Relaxed structures: Fm-3m Ag(100) on R-3m Ba3Nb2O8(01-15)

8 cells of Ag(100) on 1 of Ba3Nb2O8(01-15), with [01-1] along [2-1-10]; the film is strained by +4.0% and −2.9% in the plane and −0.8% along its normal. The learned potential PET-MAD placed the film on the substrate, for up to three pairs of terminations. DFT then relaxed up to 6 Å on each side of the interface, with the rest of the substrate held and the rest of the film rigid, and the same atoms of each slab alone.

The interface (Ag48Ba18Nb12O48), relaxed in r2SCAN+rVV10:
126
Lattice="6.0061 0 0 -3.003 11.2157 0 0 0 44.8" pbc="T T F"
O 5.446 1.07 6.926
O 4.571 4.498 7.113
O 1.703 4.221 7.376
O 2.743 9.28 7.57
Ba 3.322 2.288 8.022
Ba 3.075 6.523 7.985
Nb 0.086 4.66 8.115
Nb 2.984 11.062 8.138
Ba 0.1 9.059 8.305
O 0.213 6.502 8.448
O 1.752 0.112 8.723
O 4.757 0.196 9.491
O -0.259 3.798 9.724
O 2.897 5.455 10.244
O -1.627 8.283 10.165
O 1.304 8.54 10.51
O 2.926 2.377 10.764
Nb 2.972 8.651 11.323
Ba -0.031 1.906 11.426
Ba -0.015 6.319 11.409
Ba -0.054 10.879 11.448
Nb 2.993 4.097 11.488
O 3.205 10.375 11.964
O 1.495 4.31 12.549
O 4.511 4.31 12.549
O 3.003 7.5 12.756
O 0 9.221 13.392
O 1.495 1.195 13.599
O 4.511 1.195 13.599
O 0 6.311 14.192
Nb 3.003 1.472 14.634
Ba 0 3.65 14.713
Ba 3.003 5.875 14.735
Ba 3.003 10.37 14.724
Nb 0 8.054 14.814
O 3.003 3.214 15.256
O -1.508 8.33 15.849
O 1.508 8.33 15.849
O 3.003 0.304 16.056
O 0 2.025 16.692
O 1.508 5.215 16.899
O 4.498 5.215 16.899
O 3.003 10.332 17.492
Nb 0 5.492 17.934
Ba 3.003 3.175 18.024
Ba 3.003 7.67 18.013
Ba 0 9.896 18.035
Nb 0 0.858 18.114
O 0 7.234 18.556
O 1.508 1.135 19.15
O 4.498 1.135 19.15
O 0 4.325 19.356
O 3.003 6.046 19.993
O -1.495 9.236 20.199
O 1.495 9.236 20.199
O 2.839 3.17 20.804
Nb 3.011 9.463 21.245
Ba 3.019 0.439 21.289
Ba 0.051 2.694 21.307
Ba 0.023 7.222 21.343
Nb 3.038 4.9 21.434
O -2.941 11.198 21.927
O -1.333 5.027 22.298
O 1.639 5.261 22.601
O 3.066 8.169 22.552
O 0.15 9.741 23.006
O 4.292 2.069 23.284
O 1.307 2.216 23.808
O -0.196 7.068 24.224
Ba -0.059 4.465 24.539
Ba 5.767 0.032 24.615
Nb 3.004 2.354 24.573
Nb -0.081 8.879 24.614
Ba 2.953 6.91 24.751
O 3.335 4.074 25.226
O -1.683 9.298 25.431
O 1.5 9.076 25.547
O 3.354 0.912 25.666
Ag 4.303 0.969 27.831
Ag 4.231 3.795 27.798
Ag -1.729 9.37 27.812
Ag 1.246 0.983 27.854
Ag 1.196 3.751 27.855
Ag 1.238 6.514 27.912
Ag -1.702 6.562 27.938
Ag 1.299 9.331 27.856
Ag -0.28 2.346 29.836
Ag 2.77 2.356 29.84
Ag -0.222 10.768 29.818
Ag 2.769 10.758 29.819
Ag -0.257 5.139 29.895
Ag 2.757 5.142 29.869
Ag -0.226 7.993 29.871
Ag 2.776 7.969 29.858
Ag 1.261 0.949 31.87
Ag 4.263 0.942 31.882
Ag 1.255 3.742 31.885
Ag 4.258 3.747 31.902
Ag -1.741 6.566 31.892
Ag 1.265 6.559 31.887
Ag -1.739 9.375 31.893
Ag 1.275 9.367 31.896
Ag -0.239 2.352 33.922
Ag 2.764 2.352 33.922
Ag -0.239 5.156 33.922
Ag 2.764 5.156 33.922
Ag -0.239 7.96 33.922
Ag 2.764 7.96 33.922
Ag -0.239 10.764 33.922
Ag 2.764 10.764 33.922
Ag 1.26 0.945 35.954
Ag 4.263 0.945 35.954
Ag 1.26 3.749 35.954
Ag 4.263 3.749 35.954
Ag -1.743 6.553 35.954
Ag 1.26 6.553 35.954
Ag -1.743 9.357 35.954
Ag 1.26 9.357 35.954
Ag -0.244 2.349 37.942
Ag 2.759 2.349 37.942
Ag -0.244 5.153 37.942
Ag 2.759 5.153 37.942
Ag -0.244 7.957 37.942
Ag 2.759 7.957 37.942
Ag -0.244 10.761 37.942
Ag 2.759 10.761 37.942

The strained slab of Fm-3m Ag(100) alone (Ag48), relaxed in r2SCAN+rVV10:
48
Lattice="6.0061 0 0 -3.003 11.2157 0 0 0 24" pbc="T T F"
Ag 1.276 0.943 6.967
Ag 4.279 0.943 6.967
Ag 1.276 3.747 6.967
Ag 4.279 3.747 6.967
Ag -1.727 6.551 6.967
Ag 1.276 6.551 6.967
Ag -1.727 9.355 6.967
Ag 1.276 9.355 6.967
Ag -0.222 2.344 8.956
Ag 2.781 2.344 8.956
Ag -0.222 5.147 8.956
Ag 2.781 5.147 8.956
Ag -0.222 7.951 8.956
Ag 2.781 7.951 8.956
Ag -0.222 10.755 8.956
Ag 2.781 10.755 8.956
Ag 1.28 0.942 10.987
Ag 4.283 0.942 10.987
Ag 1.28 3.746 10.987
Ag 4.283 3.746 10.987
Ag -1.723 6.55 10.987
Ag 1.28 6.55 10.987
Ag -1.723 9.354 10.987
Ag 1.28 9.354 10.987
Ag -0.221 2.345 13.013
Ag 2.782 2.345 13.013
Ag -0.221 5.149 13.013
Ag 2.782 5.149 13.013
Ag -0.221 7.953 13.013
Ag 2.782 7.953 13.013
Ag -0.221 10.757 13.013
Ag 2.782 10.757 13.013
Ag 1.278 0.938 15.045
Ag 4.281 0.938 15.045
Ag 1.278 3.742 15.045
Ag 4.281 3.742 15.045
Ag -1.725 6.546 15.045
Ag 1.278 6.546 15.045
Ag -1.725 9.35 15.045
Ag 1.278 9.35 15.045
Ag -0.226 2.342 17.033
Ag 2.777 2.342 17.033
Ag -0.226 5.146 17.033
Ag 2.777 5.146 17.033
Ag -0.226 7.95 17.033
Ag 2.777 7.95 17.033
Ag -0.226 10.754 17.033
Ag 2.777 10.754 17.033
